Tetragonal BaBe2Sb2 from first principles

BaBe2Sb2 was derived from BaBe2P2 (I4/mmm; itself a constructed crystal) by replacing P by Sb.

We optimised the atoms and lattice with plane-wave r2SCAN in VASP, keeping the symmetry. For comparison we relaxed it with PBEsol (VASP) and the machine-learned potential MACE-MPA-0.

Computing times, on virtual CPUs of a shared Intel Xeon server
Method | k-points | One run
r2SCAN (VASP) | 11×11×11 | not given
r2SCAN (GPAW) | 11×11×11 | 7.2 min on 8 CPUs
PBEsol (VASP) | 11×11×11 | not given
SCAN (GPAW) | 11×11×11 | 12 min on 4 CPUs
HSE06 (VASP) | 10×10×10 | not given
MACE-MPA-0 | n/a | under 1 s on 1 CPU
One run is the wall time to compute the 5-atom cell from scratch, at fixed geometry with those k-points, plus any analysis of its bands, orbitals and charges, which differs between methods. HSE06 (VASP) takes its exact exchange from every second k-point along each axis.

The density of states is a broadened average over interpolated bands, and can be 20% or more from the value at the Fermi level itself.

Tetragonal, I4/mmm (No. 139), with a = 4.146 Å, c = 14.280 Å
Be 4d (0, 1/2, 1/4)
Sb 4e (0, 0, 0.3530)
Ba 2a (0, 0, 0)

Method | Formation energy (eV/atom) | Volume per atom (Å³) | Density of states at E_F (states/eV per atom) | Highest phonon at Γ (cm⁻¹)
r2SCAN | −0.438 | 24.55 | 0.04 | n/a
PBEsol | −0.340 | 23.50 | 0.11 | 450
MACE-MPA-0 | −0.318 | 24.47 | n/a | 439

It has no band gap in r2SCAN, and the states at the Fermi level are mainly Sb p.

At 0 K, PBEsol finds it unstable against strain.